Relaxed structures from a DFT study of gaseous Ga(C5Me5); name: (pentamethylcyclopentadienyl)gallium

They can include metastable forms and fragments. An ion may have rearranged or come apart. Learned potentials proposed many of the starting structures.

The neutral form of Ga(C5Me5) (10 C, 1 Ga and 15 H atoms, singlet), relaxed in ωB97X-D3(BJ):
26
pbc="F F F"
Ga 0.947 -1.138 -1.345
C 1.691 2.08 -0.452
C 0.76 0.924 -0.208
C -0.478 0.688 -0.879
C -1.079 1.552 -1.953
C -1.072 -0.479 -0.311
C -2.408 -1.06 -0.683
C -0.202 -0.963 0.711
C -0.462 -2.143 1.606
C 0.93 -0.096 0.775
C 2.071 -0.203 1.749
H 2.734 1.815 -0.227
H 1.652 2.418 -1.498
H 1.425 2.943 0.183
H -1.71 2.345 -1.516
H -0.304 2.046 -2.558
H -1.712 0.968 -2.637
H -3.216 -0.613 -0.079
H -2.649 -0.878 -1.741
H -2.437 -2.147 -0.519
H 0.474 -2.617 1.935
H -1.014 -1.839 2.512
H -1.063 -2.913 1.098
H 2.264 -1.248 2.034
H 1.856 0.357 2.674
H 3.003 0.203 1.328
